Relaxed structures from a DFT study of the midpoint of the slip by 1/6[11-2] on (111) in a random fcc Ag0.917Mg0.083 alloy

They can include metastable forms and reference structures, such as a clean host or a free molecule. Learned potentials proposed many of the starting structures, and made any amorphous part.

The alloy (Ag66Mg6), relaxed in r2SCAN with the slip held at 50% of its length:
72
Lattice="8.719 -5.0339 0 0 10.0678 0 -0.7266 0.4195 14.2898" pbc="T T T"
Mg 7.994 3.847 1.24
Ag 6.529 -3.742 1.344
Ag 5.079 -1.233 1.342
Ag 0.735 1.274 1.322
Ag 3.64 1.272 1.349
Ag 6.556 1.29 1.343
Ag 2.18 3.789 1.346
Ag 5.091 3.788 1.345
Ag 3.633 6.303 1.347
Ag 2.18 -1.249 1.355
Ag 7.99 -1.238 1.354
Ag 0.723 6.31 1.354
Ag 5.082 -2.933 3.717
Ag 7.993 -2.939 3.705
Ag 3.634 -0.416 3.719
Ag 6.549 -0.414 3.734
Ag 2.182 2.096 3.712
Ag 5.099 2.097 3.716
Mg 8 2.098 3.707
Ag 0.72 4.617 3.731
Ag 3.633 4.613 3.711
Ag 6.548 4.608 3.691
Ag 2.175 7.132 3.716
Ag 0.717 9.644 3.694
Ag 6.539 -2.124 6.089
Ag 2.179 0.405 6.08
Ag 5.094 0.408 6.086
Ag 0.728 2.91 6.086
Ag 3.633 2.924 6.081
Ag 6.553 2.905 6.078
Ag 2.179 5.445 6.082
Ag 5.084 5.434 6.08
Ag 7.988 5.429 6.071
Ag 0.721 7.947 6.078
Ag 3.633 7.964 6.083
Mg 8 0.35 6.173
Ag 0.724 1.245 8.446
Mg 2.171 3.777 8.445
Ag 7.991 3.758 8.449
Ag 5.091 -1.264 8.454
Ag 7.994 -1.273 8.478
Ag 3.619 1.253 8.451
Ag 6.53 1.255 8.472
Ag 5.076 3.767 8.451
Ag 0.735 6.293 8.471
Ag 3.639 6.287 8.454
Ag 6.542 6.277 8.452
Ag 2.186 8.801 8.453
Ag 5.096 -2.938 10.825
Ag 7.997 -2.936 10.819
Ag 3.632 -0.423 10.831
Ag 6.538 -0.415 10.836
Ag 2.171 2.096 10.823
Ag 5.067 2.096 10.822
Mg 7.987 2.098 10.829
Ag 0.726 4.624 10.834
Ag 3.628 4.619 10.825
Ag 6.537 4.606 10.809
Ag 2.183 7.136 10.836
Ag 0.731 9.64 10.811
Ag 8.002 -4.599 13.151
Ag 3.641 -2.096 13.199
Ag 6.546 -2.088 13.201
Mg 2.179 0.419 13.214
Ag 5.081 0.425 13.195
Ag 7.991 0.432 13.204
Ag 3.615 2.942 13.2
Ag 6.522 2.936 13.174
Ag 0.729 2.953 13.19
Ag 2.179 5.467 13.202
Ag 5.096 5.455 13.201
Ag 0.718 7.984 13.203

The alloy (Ag66Mg6), relaxed in r2SCAN with the slip held at 50% of its length:
72
Lattice="8.719 -5.0339 0 0 10.0678 0 0 -0.839 14.2869" pbc="T T T"
Ag 7.258 0.872 1.243
Ag 1.465 5.892 1.239
Ag 7.264 -4.168 1.259
Ag 2.911 -1.667 1.268
Ag 5.813 -1.651 1.27
Ag 8.716 -1.645 1.283
Ag 1.455 0.864 1.262
Ag 4.355 0.86 1.262
Ag 2.904 3.376 1.268
Ag 5.815 3.377 1.261
Ag 4.368 5.884 1.258
Mg 0.007 8.417 1.263
Mg 0.005 5.901 3.623
Ag 8.715 -4.202 3.696
Ag 4.365 -1.683 3.708
Ag 7.277 -1.678 3.726
Ag 2.912 0.838 3.7
Ag 5.826 0.828 3.694
Ag 4.358 3.347 3.698
Ag 1.447 3.358 3.722
Ag 7.26 3.356 3.695
Ag 2.901 5.872 3.688
Ag 5.807 5.868 3.702
Ag 1.459 8.397 3.701
Ag 7.263 -3.384 6.079
Ag 2.91 -0.852 6.075
Ag 5.818 -0.852 6.074
Ag 7.281 1.641 6.052
Ag 1.455 1.652 6.077
Ag 4.363 1.666 6.069
Mg 0.007 4.137 6.136
Ag 2.907 4.186 6.067
Ag 5.808 4.176 6.074
Ag 8.715 4.17 6.065
Ag 1.444 6.683 6.053
Ag 4.358 6.705 6.071
Ag 5.815 -2.522 8.441
Ag 1.45 -0.011 8.44
Ag 4.348 -0.003 8.439
Mg 2.902 2.519 8.431
Ag 5.809 2.506 8.437
Ag 8.716 2.498 8.43
Ag 1.459 5.03 8.449
Ag 4.366 5.029 8.438
Ag 7.269 5.02 8.442
Ag 2.905 7.544 8.436
Ag 7.258 -0.007 8.452
Ag 0.001 2.504 8.46
Ag 4.353 -1.68 10.809
Ag 7.264 -1.674 10.822
Ag 0.004 0.836 10.82
Ag 2.901 0.839 10.812
Ag 5.801 0.84 10.81
Mg 8.713 0.839 10.811
Ag 1.452 3.362 10.821
Ag 4.359 3.358 10.804
Ag 7.267 3.352 10.801
Ag 2.91 5.874 10.809
Ag 5.82 5.874 10.81
Ag 1.45 8.384 10.803
Ag 7.269 -3.342 13.185
Mg 2.9 -0.841 13.192
Ag 5.799 -0.83 13.172
Ag 8.715 -0.822 13.182
Ag 1.449 1.689 13.188
Ag 4.348 1.684 13.182
Ag 7.26 1.69 13.169
Ag 2.914 4.2 13.172
Ag 5.818 4.202 13.176
Ag 1.457 6.72 13.172
Ag 4.366 6.719 13.182
Ag 0.002 9.231 13.185

The alloy (Ag66Mg6), relaxed in r2SCAN with the slip held at 50% of its length:
72
Lattice="8.719 -5.0339 0 0 10.0678 0 0.7266 0.4195 14.2936" pbc="T T T"
Ag 5.813 -1.659 1.249
Ag 4.357 0.849 1.244
Ag 1.456 0.864 1.241
Ag 7.274 0.872 1.249
Ag 5.82 3.37 1.245
Mg 8.728 3.426 1.159
Ag 7.264 5.9 1.24
Ag 2.906 8.396 1.249
Ag 8.721 -1.655 1.257
Ag 2.907 3.371 1.252
Ag 1.444 5.896 1.257
Ag 4.36 5.88 1.25
Ag 8.724 -3.356 3.619
Ag 4.364 -0.838 3.62
Ag 7.274 -0.842 3.619
Ag 2.912 1.682 3.616
Ag 5.814 1.682 3.61
Mg 8.698 1.668 3.618
Ag 1.453 4.211 3.648
Ag 4.367 4.197 3.617
Ag 7.284 4.189 3.597
Ag 2.897 6.707 3.622
Ag 5.813 6.712 3.618
Ag 1.452 9.226 3.6
Ag 0.718 0.396 6.049
Ag 6.555 0.412 6.046
Ag 7.995 2.903 6.041
Ag 2.163 7.947 6.049
Ag 5.082 -2.105 6.054
Ag 7.987 -2.119 6.061
Ag 3.63 0.405 6.051
Ag 2.173 2.905 6.064
Ag 5.082 2.923 6.055
Ag 3.644 5.442 6.057
Ag 6.537 5.432 6.051
Mg 0.765 5.388 6.165
Ag 7.995 -3.789 8.424
Ag 3.634 -1.267 8.418
Ag 6.542 -1.261 8.422
Ag 2.178 1.245 8.425
Ag 5.073 1.251 8.421
Ag 7.985 1.254 8.439
Mg 3.621 3.777 8.416
Ag 6.528 3.767 8.426
Ag 2.195 6.292 8.445
Ag 5.098 6.288 8.428
Ag 0.722 8.792 8.418
Ag 0.727 3.759 8.459
Ag 6.552 -2.935 10.798
Ag 2.177 -0.429 10.785
Ag 5.081 -0.423 10.796
Ag 7.991 -0.413 10.809
Ag 0.732 2.097 10.8
Ag 3.624 2.098 10.798
Ag 6.522 2.098 10.795
Ag 2.18 4.623 10.814
Ag 5.082 4.617 10.798
Ag 7.99 4.608 10.784
Mg 0.72 7.13 10.797
Ag 3.643 7.131 10.8
Ag 0.728 0.434 13.144
Ag 5.095 -2.091 13.174
Ag 7.997 -2.082 13.17
Mg 3.623 0.416 13.177
Ag 6.529 0.429 13.168
Ag 2.179 2.95 13.176
Ag 5.073 2.941 13.173
Ag 7.983 2.941 13.152
Ag 0.723 5.471 13.178
Ag 3.638 5.461 13.177
Ag 6.544 5.459 13.17
Ag 2.188 7.97 13.156

The alloy (Ag66Mg6), relaxed in r2SCAN with the slip held at 50% of its length:
72
Lattice="8.719 -5.0339 0 0 10.0678 0 -0.7266 0.4195 14.2905" pbc="T T T"
Mg 0.009 8.461 1.144
Ag 7.263 -4.168 1.23
Ag 2.904 -1.669 1.233
Ag 5.811 -1.658 1.237
Ag 4.361 0.849 1.236
Ag 1.454 0.867 1.229
Ag 7.277 0.871 1.242
Ag -0.002 3.382 1.246
Ag 2.908 3.369 1.24
Ag 5.821 3.365 1.236
Ag 1.446 5.896 1.241
Ag 4.36 5.879 1.235
Ag 5.809 -3.354 3.604
Ag 4.359 -0.839 3.604
Ag 7.276 -0.831 3.624
Ag -0.004 1.678 3.605
Ag 2.912 1.674 3.603
Ag 5.82 1.68 3.612
Ag 1.448 4.199 3.626
Ag 4.362 4.194 3.603
Ag 7.277 4.19 3.584
Mg 0.003 6.714 3.607
Ag 2.903 6.711 3.603
Ag 1.448 9.223 3.586
Ag 7.268 -2.538 5.99
Ag 2.91 -0.023 5.971
Ag 5.812 -0.013 5.97
Ag 1.464 2.486 5.975
Ag 4.356 2.509 5.978
Ag 7.274 2.494 5.968
Ag 2.905 5.024 5.978
Ag 5.816 5.021 5.971
Ag 1.445 7.521 5.971
Ag 4.36 7.542 5.972
Ag 0.003 10.042 5.963
Mg -0.001 4.966 6.065
Ag 5.083 -1.267 8.412
Ag 7.983 -1.27 8.448
Ag 3.623 1.247 8.408
Ag 6.541 1.248 8.41
Ag 0.723 1.253 8.403
Mg 2.18 3.77 8.41
Ag 5.086 3.765 8.412
Ag 7.987 3.768 8.405
Ag 0.735 6.295 8.426
Ag 3.639 6.282 8.411
Ag 6.537 6.28 8.417
Ag 2.179 8.804 8.407
Ag 5.097 -2.936 10.787
Ag 7.997 -2.936 10.787
Ag 3.627 -0.423 10.786
Ag 6.532 -0.413 10.798
Ag 2.173 2.096 10.784
Ag 5.075 2.094 10.773
Mg 7.983 2.098 10.776
Ag 0.725 4.624 10.792
Ag 3.632 4.614 10.783
Ag 6.539 4.61 10.775
Ag 2.188 7.132 10.784
Ag 0.725 9.642 10.771
Ag 7.995 -4.599 13.13
Ag 6.529 2.941 13.136
Ag 0.734 7.97 13.137
Ag 3.641 -2.092 13.157
Ag 6.544 -2.082 13.16
Mg 2.17 0.417 13.164
Ag 5.075 0.43 13.154
Ag 7.989 0.438 13.158
Ag 3.622 2.94 13.156
Ag 0.726 2.951 13.158
Ag 2.184 5.459 13.157
Ag 5.09 5.458 13.157

The alloy (Ag66Mg6), relaxed in r2SCAN with the slip held at 50% of its length:
72
Lattice="8.719 -5.0339 0 0 10.0678 0 0 -0.839 14.2912" pbc="T T T"
Mg 0.007 8.459 1.125
Ag 7.264 -4.168 1.213
Ag 2.905 -1.668 1.217
Ag 5.811 -1.658 1.226
Ag 8.717 -1.652 1.232
Ag 4.359 0.849 1.222
Ag 1.455 0.863 1.214
Ag 7.278 0.872 1.226
Ag 2.907 3.37 1.225
Ag 5.819 3.366 1.219
Ag 1.447 5.898 1.225
Ag 4.361 5.88 1.222
Ag 5.81 -3.356 3.59
Ag 8.716 -3.357 3.593
Ag 1.447 -0.843 3.572
Ag 4.36 -0.837 3.593
Ag 7.276 -0.832 3.613
Ag 2.909 1.679 3.591
Ag 5.823 1.678 3.59
Ag 1.447 4.2 3.612
Ag 4.36 4.194 3.589
Ag 7.276 4.188 3.568
Mg 0.005 6.71 3.593
Ag 2.903 6.712 3.59
Ag 8.715 -5.063 5.953
Ag 4.364 -2.521 5.957
Ag 7.264 -2.546 5.969
Ag 2.908 -0.012 5.956
Ag 5.82 -0.009 5.959
Ag 1.454 2.49 5.97
Ag 4.357 2.508 5.96
Ag 7.276 2.487 5.953
Ag 2.905 5.025 5.966
Ag 5.81 5.014 5.953
Ag 1.449 7.529 5.952
Mg 0.006 4.959 6.063
Ag 7.264 -4.22 8.328
Ag 2.918 -1.681 8.324
Ag 5.823 -1.679 8.333
Ag 1.45 0.814 8.323
Ag 4.351 0.837 8.325
Ag 7.254 0.84 8.349
Ag 5.794 3.349 8.327
Ag 8.714 3.334 8.324
Mg 2.894 3.36 8.342
Ag 1.461 5.881 8.345
Ag 4.37 5.875 8.325
Ag 0.003 3.33 8.374
Ag 4.353 -1.682 10.769
Ag 7.255 -1.675 10.791
Ag 2.901 0.848 10.766
Ag 5.801 0.835 10.772
Mg 8.715 0.83 10.758
Ag 0.001 0.851 10.758
Ag 1.455 3.365 10.796
Ag 4.362 3.357 10.772
Ag 7.263 3.352 10.753
Ag 2.913 5.866 10.766
Ag 5.818 5.871 10.77
Ag 1.456 8.387 10.751
Ag 7.268 -3.342 13.146
Mg 2.899 -0.837 13.137
Ag 5.802 -0.831 13.146
Ag 8.715 -0.821 13.147
Ag 1.45 1.688 13.148
Ag 4.348 1.681 13.147
Ag 7.257 1.683 13.12
Ag 2.912 4.201 13.148
Ag 5.818 4.2 13.144
Ag 1.461 6.714 13.121
Ag 4.367 6.717 13.144
Ag 0.001 9.246 13.107

The alloy (Ag66Mg6), relaxed in r2SCAN with the slip held at 50% of its length:
72
Lattice="8.719 -5.0339 0 0 10.0678 0 0.7266 0.4195 14.2897" pbc="T T T"
Mg 8.727 3.427 1.113
Ag 5.808 -1.66 1.209
Ag 8.717 -1.654 1.219
Ag 4.361 0.848 1.206
Ag 1.457 0.865 1.204
Ag 7.28 0.872 1.213
Ag 2.907 3.371 1.211
Ag 5.821 3.37 1.211
Ag 1.449 5.896 1.213
Ag 4.36 5.879 1.209
Ag 7.261 5.9 1.2
Ag 2.901 8.397 1.201
Ag 8.715 -3.356 3.576
Ag 4.359 -0.837 3.577
Ag 7.275 -0.832 3.595
Ag 2.911 1.679 3.576
Ag 5.823 1.678 3.576
Mg 8.725 1.678 3.576
Ag 1.446 4.2 3.595
Ag 4.359 4.193 3.575
Ag 7.277 4.187 3.558
Ag 2.903 6.712 3.577
Ag 5.809 6.711 3.577
Ag 1.448 9.224 3.56
Ag 2.907 -0.013 5.945
Ag 5.82 -0.009 5.948
Ag 4.36 2.507 5.947
Ag 7.279 2.485 5.946
Ag 2.904 5.025 5.947
Ag 5.811 5.013 5.943
Ag 8.716 5.007 5.937
Ag 1.446 7.527 5.944
Ag 4.36 7.545 5.945
Ag 7.263 -2.543 5.95
Mg 8.727 -0.071 6.039
Ag 1.455 2.49 5.952
Ag 5.816 -1.683 8.312
Ag 8.721 -1.693 8.341
Ag 1.449 0.827 8.312
Ag 4.347 0.835 8.317
Ag 7.256 0.836 8.341
Ag 5.806 3.346 8.319
Ag 8.719 3.338 8.32
Mg 2.899 3.36 8.31
Ag 1.459 5.87 8.334
Ag 4.369 5.866 8.311
Ag 7.267 5.857 8.31
Ag 2.91 8.382 8.315
Ag 8.713 -3.354 10.683
Ag 4.358 -0.841 10.69
Ag 7.26 -0.836 10.697
Ag 2.89 1.682 10.688
Ag 5.794 1.681 10.7
Mg 8.716 1.676 10.7
Ag 1.449 4.203 10.705
Ag 4.36 4.196 10.688
Ag 7.272 4.191 10.678
Ag 2.92 6.702 10.681
Ag 5.822 6.711 10.684
Ag 1.457 9.227 10.678
Ag 5.086 -2.093 13.124
Ag 7.997 -2.081 13.126
Ag 0.729 0.442 13.104
Mg 3.629 0.419 13.129
Ag 6.539 0.428 13.128
Ag 2.182 2.945 13.132
Ag 5.076 2.943 13.137
Ag 7.976 2.943 13.112
Ag 0.727 5.467 13.135
Ag 3.638 5.457 13.129
Ag 6.542 5.46 13.124
Ag 2.178 7.968 13.104

The alloy (Ag66Mg6), relaxed in r2SCAN with the slip held at 50% of its length:
72
Lattice="8.719 -5.0339 0 0 10.0678 0 -0.7266 0.4195 14.2897" pbc="T T T"
Ag 6.54 -3.776 1.343
Ag 5.07 -1.262 1.343
Ag 7.974 -1.262 1.331
Ag 6.538 1.261 1.342
Mg 2.177 3.778 1.332
Ag 8.002 3.777 1.347
Ag 0.721 6.289 1.334
Ag 3.628 6.284 1.326
Ag 2.174 8.807 1.348
Ag 0.733 1.262 1.353
Ag 3.637 1.261 1.353
Ag 5.1 3.785 1.351
Ag 7.985 -2.926 3.713
Ag 0.728 -0.404 3.722
Ag 3.629 -0.408 3.72
Ag 6.526 -0.416 3.714
Ag 2.18 2.115 3.711
Ag 5.09 2.106 3.716
Ag 7.995 2.103 3.719
Ag 0.717 4.618 3.69
Ag 3.639 4.617 3.698
Ag 6.549 4.622 3.72
Ag 2.181 7.147 3.69
Mg 5.078 7.128 3.721
Mg 2.187 5.525 5.993
Ag 7.991 -4.593 6.089
Ag 3.635 -2.071 6.079
Ag 6.54 -2.087 6.085
Ag 2.177 0.446 6.094
Ag 5.087 0.433 6.086
Ag 8 0.429 6.083
Ag 6.54 2.942 6.086
Ag 0.74 2.968 6.085
Ag 3.626 2.961 6.088
Ag 5.084 5.463 6.085
Ag 0.724 7.997 6.081
Ag 0.735 6.285 8.437
Ag 3.626 6.287 8.436
Ag 6.539 -3.773 8.456
Ag 5.091 -1.26 8.455
Ag 8.003 -1.259 8.455
Ag 0.738 1.267 8.474
Ag 3.628 1.263 8.472
Ag 6.539 1.256 8.454
Mg 2.186 3.775 8.455
Ag 5.083 3.775 8.454
Ag 7.988 3.777 8.454
Ag 2.176 8.81 8.455
Ag 8 -2.951 10.82
Ag 3.637 -0.446 10.827
Ag 6.54 -0.429 10.826
Ag 5.081 2.09 10.831
Ag 7.988 2.079 10.822
Ag 0.741 4.581 10.819
Ag 3.629 4.591 10.818
Ag 6.54 4.608 10.823
Ag 2.177 7.107 10.812
Ag 5.087 7.116 10.821
Ag 0.722 9.621 10.832
Mg 2.188 2.026 10.918
Ag 6.53 -2.104 13.184
Ag 2.183 0.397 13.217
Mg 5.082 0.42 13.192
Ag 7.992 0.411 13.193
Ag 0.71 2.929 13.21
Ag 3.631 2.939 13.218
Ag 6.539 2.931 13.197
Ag 2.18 5.44 13.186
Ag 5.091 5.449 13.192
Ag 7.995 5.447 13.198
Ag 0.731 7.954 13.195
Ag 3.635 7.962 13.189

The alloy (Ag66Mg6), relaxed in r2SCAN with the slip held at 50% of its length:
72
Lattice="8.719 -5.0339 0 0 10.0678 0 0 -0.839 14.2912" pbc="T T T"
Ag 1.442 5.87 1.24
Ag 4.362 5.864 1.236
Ag 7.268 -4.196 1.259
Ag 2.907 -1.69 1.273
Ag 5.807 -1.687 1.265
Ag 8.707 -1.674 1.259
Ag 1.45 0.843 1.278
Ag 4.363 0.842 1.281
Ag 7.26 0.843 1.262
Mg 2.903 3.365 1.273
Ag 5.819 3.362 1.266
Ag 0.005 8.392 1.261
Ag 8.701 -4.188 3.704
Ag 4.357 -1.653 3.708
Ag 7.258 -1.676 3.706
Ag 5.824 0.843 3.708
Ag 2.902 0.861 3.707
Ag 4.368 3.348 3.686
Ag 1.441 3.355 3.682
Ag 7.276 3.354 3.706
Ag 0.011 5.874 3.698
Ag 2.91 5.899 3.657
Mg 5.8 5.868 3.689
Ag 1.452 8.415 3.703
Mg 2.913 4.27 5.968
Ag 7.263 -3.347 6.071
Ag 2.903 -0.809 6.078
Ag 5.815 -0.826 6.075
Ag 1.464 1.709 6.078
Ag 4.356 1.7 6.079
Ag 7.27 1.682 6.074
Ag 0.008 4.204 6.072
Ag 5.812 4.204 6.065
Ag 8.717 4.215 6.078
Ag 1.452 6.741 6.062
Ag 4.361 6.739 6.061
Ag 5.816 -2.518 8.44
Ag 7.266 -0.002 8.438
Ag 0.01 2.516 8.441
Mg 2.911 2.519 8.438
Ag 5.809 2.517 8.441
Ag 8.716 2.517 8.441
Ag 1.464 5.027 8.418
Ag 4.353 5.029 8.419
Ag 7.266 5.035 8.443
Ag 2.904 7.552 8.438
Ag 1.463 0.007 8.463
Ag 4.354 0.004 8.459
Ag 4.361 -1.702 10.818
Ag 7.265 -1.688 10.809
Ag 0.006 0.828 10.813
Ag 5.812 0.829 10.814
Ag 8.718 0.819 10.805
Ag 1.465 3.323 10.805
Ag 4.354 3.331 10.806
Ag 7.267 3.349 10.809
Ag 2.905 5.847 10.799
Ag 5.813 5.859 10.806
Ag 1.452 8.363 10.818
Mg 2.914 0.769 10.906
Ag 7.254 -3.359 13.176
Ag 2.908 -0.856 13.216
Mg 5.805 -0.842 13.185
Ag 8.708 -0.847 13.176
Ag 1.445 1.673 13.202
Ag 4.368 1.676 13.202
Ag 7.273 1.672 13.178
Ag 2.902 4.177 13.175
Ag 5.819 4.189 13.174
Ag 1.455 6.698 13.176
Ag 4.356 6.701 13.174
Ag 0.005 9.224 13.178

The alloy (Ag66Mg6), relaxed in r2SCAN with the slip held at 50% of its length:
72
Lattice="8.719 -5.0339 0 0 10.0678 0 0.7266 0.4195 14.2905" pbc="T T T"
Ag 5.806 -1.677 1.247
Ag 7.26 0.842 1.245
Ag 5.821 3.355 1.247
Ag 8.73 3.356 1.244
Ag 1.446 5.867 1.233
Ag 4.358 5.863 1.239
Ag 7.265 5.873 1.248
Ag 2.911 8.389 1.244
Ag 8.707 -1.674 1.259
Ag 1.453 0.843 1.256
Ag 4.358 0.845 1.261
Mg 2.897 3.355 1.256
Ag 8.719 -3.346 3.619
Ag 4.356 -0.833 3.628
Ag 7.256 -0.828 3.623
Ag 2.901 1.685 3.627
Ag 5.812 1.684 3.624
Ag 8.716 1.687 3.619
Ag 1.455 4.206 3.621
Ag 4.368 4.193 3.605
Ag 7.272 4.205 3.62
Ag 2.897 6.724 3.584
Mg 5.813 6.717 3.622
Ag 1.451 9.241 3.614
Mg 3.632 5.522 5.967
Ag 2.182 7.991 6.041
Ag 5.097 -2.067 6.056
Ag 7.989 -2.089 6.054
Ag 0.73 0.432 6.061
Ag 3.636 0.445 6.068
Ag 6.543 0.443 6.06
Ag 7.993 2.946 6.059
Ag 2.188 2.96 6.064
Ag 5.078 2.967 6.06
Ag 0.726 5.467 6.061
Ag 6.538 5.464 6.054
Ag 7.995 -3.774 8.428
Ag 3.629 -1.258 8.426
Ag 6.545 -1.254 8.428
Ag 2.191 1.264 8.448
Ag 5.08 1.264 8.446
Ag 7.992 1.259 8.428
Ag 0.734 3.774 8.419
Mg 3.636 3.774 8.424
Ag 6.536 3.776 8.429
Ag 2.19 6.285 8.407
Ag 5.081 6.289 8.406
Ag 0.723 8.807 8.427
Ag 6.541 -2.95 10.792
Ag 2.177 -0.447 10.801
Ag 5.087 -0.447 10.802
Ag 7.994 -0.43 10.795
Ag 0.735 2.088 10.796
Ag 6.537 2.088 10.798
Ag 2.191 4.582 10.79
Ag 5.079 4.591 10.79
Ag 7.993 4.608 10.796
Ag 0.725 7.111 10.795
Ag 3.631 7.105 10.785
Mg 3.642 2.026 10.887
Ag 5.085 -2.112 13.164
Ag 7.982 -2.101 13.166
Ag 0.731 0.415 13.165
Ag 3.635 0.404 13.191
Mg 6.529 0.422 13.158
Ag 2.17 2.932 13.186
Ag 5.093 2.937 13.185
Ag 8 2.931 13.165
Ag 0.716 5.442 13.168
Ag 3.629 5.435 13.164
Ag 6.544 5.447 13.165
Ag 2.184 7.954 13.162

The alloy (Ag66Mg6), relaxed in r2SCAN with the slip held at 50% of its length:
72
Lattice="8.719 -5.0339 0 0 10.0678 0 -0.7266 0.4195 14.2936" pbc="T T T"
Ag 2.912 -1.677 1.231
Ag 5.804 -1.678 1.233
Ag 1.451 0.845 1.247
Ag 4.357 0.849 1.246
Ag 7.261 0.842 1.235
Ag -0.017 3.356 1.236
Mg 2.899 3.357 1.234
Ag 5.823 3.356 1.231
Ag 1.451 5.866 1.222
Ag 4.36 5.864 1.216
Ag 7.262 5.87 1.233
Ag 0.013 8.388 1.232
Ag 1.456 -0.825 3.606
Ag 4.357 -0.825 3.606
Ag 7.253 -0.832 3.61
Ag -0.011 1.686 3.605
Ag 2.901 1.696 3.612
Ag 5.813 1.686 3.613
Ag 1.445 4.199 3.592
Ag 4.375 4.195 3.586
Ag 7.278 4.199 3.603
Ag 0.003 6.715 3.608
Ag 2.907 6.728 3.572
Mg 5.801 6.711 3.615
Mg 2.945 5.099 5.866
Ag 4.353 -2.485 5.967
Ag 7.262 -2.503 5.976
Ag -0.002 0.021 5.98
Ag 2.898 0.024 5.982
Ag 5.809 0.015 5.98
Ag 4.343 2.541 5.982
Ag 7.262 2.524 5.976
Ag 1.455 2.551 5.989
Ag 0.016 5.042 5.985
Ag 5.824 5.046 5.974
Ag 1.448 7.573 5.97
Ag 6.546 -3.777 8.414
Ag 2.185 -1.258 8.412
Ag 5.092 -1.263 8.415
Ag 7.994 -1.262 8.42
Ag 0.745 1.264 8.433
Ag 3.631 1.262 8.431
Ag 6.544 1.258 8.411
Mg 2.159 3.785 8.413
Ag 5.076 3.78 8.409
Ag 7.992 3.776 8.413
Ag 0.735 6.295 8.412
Ag 3.633 6.277 8.382
Ag 8 -2.951 10.786
Ag 3.636 -0.445 10.79
Ag 6.537 -0.43 10.787
Ag 5.086 2.091 10.782
Ag 7.992 2.079 10.782
Ag 0.735 4.581 10.782
Ag 3.623 4.591 10.774
Ag 6.539 4.607 10.781
Ag 2.182 7.108 10.773
Ag 5.087 7.116 10.779
Ag 0.725 9.62 10.791
Mg 2.189 2.027 10.872
Mg 5.077 0.423 13.148
Ag 2.176 5.436 13.147
Ag 5.091 5.445 13.147
Ag 3.632 7.957 13.148
Ag 6.526 -2.102 13.151
Ag 2.181 0.405 13.18
Ag 7.982 0.41 13.156
Ag 0.717 2.931 13.173
Ag 3.641 2.936 13.168
Ag 6.548 2.93 13.15
Ag 7.997 5.447 13.154
Ag 0.731 7.955 13.154

The alloy (Ag66Mg6), relaxed in r2SCAN with the slip held at 50% of its length:
72
Lattice="8.719 -5.0339 0 0 10.0678 0 0 -0.839 14.2869" pbc="T T T"
Ag 7.265 -4.197 1.228
Ag 2.91 -1.675 1.212
Ag 5.807 -1.678 1.22
Ag 8.707 -1.679 1.222
Ag 1.455 0.843 1.231
Ag 4.356 0.845 1.229
Ag 7.26 0.841 1.222
Mg 2.9 3.356 1.22
Ag 5.816 3.355 1.223
Ag 1.452 5.869 1.21
Ag 4.358 5.867 1.211
Ag 0.008 8.389 1.221
Mg 5.808 -3.358 3.601
Ag 8.715 -3.345 3.595
Ag 1.457 -0.825 3.59
Ag 4.356 -0.828 3.592
Ag 7.254 -0.836 3.593
Ag 2.903 1.697 3.602
Ag 5.812 1.685 3.596
Ag 1.445 4.202 3.58
Ag 4.366 4.199 3.583
Ag 7.273 4.2 3.594
Ag 0.002 6.717 3.591
Ag 2.907 6.725 3.571
Mg 2.914 5.092 5.896
Ag 8.715 -5.015 5.958
Ag 4.361 -2.491 5.955
Ag 7.27 -2.505 5.963
Ag 2.903 0.025 5.967
Ag 5.816 0.013 5.957
Ag 4.351 2.546 5.979
Ag 7.264 2.524 5.961
Ag 1.469 2.554 5.979
Ag 0.006 5.047 5.958
Ag 5.813 5.043 5.965
Ag 1.45 7.579 5.953
Ag 7.264 -4.186 8.334
Ag 2.903 -1.671 8.336
Ag 5.818 -1.677 8.332
Ag 1.448 0.839 8.337
Ag 4.366 0.831 8.331
Ag 7.271 0.844 8.324
Ag 0.013 3.367 8.337
Ag 5.808 3.357 8.344
Ag 8.714 3.361 8.33
Ag 1.464 5.873 8.306
Ag 4.353 5.871 8.31
Mg 2.911 3.328 8.409
Ag 2.903 5.84 10.749
Ag 4.361 -1.703 10.77
Ag 7.261 -1.7 10.77
Ag 0.002 0.817 10.771
Mg 2.914 0.811 10.768
Ag 5.817 0.828 10.764
Ag 1.445 3.323 10.789
Ag 4.371 3.336 10.792
Ag 7.274 3.344 10.773
Ag 0 5.846 10.762
Ag 5.811 5.853 10.764
Ag 1.452 8.363 10.772
Ag 7.254 -3.362 13.137
Ag 2.908 -0.842 13.134
Mg 5.806 -0.837 13.127
Ag 8.706 -0.848 13.147
Ag 1.448 1.666 13.15
Ag 4.363 1.669 13.147
Ag 7.273 1.671 13.137
Ag 2.902 4.178 13.137
Ag 5.821 4.19 13.147
Ag 1.456 6.698 13.134
Ag 4.355 6.701 13.131
Ag 0.005 9.221 13.142
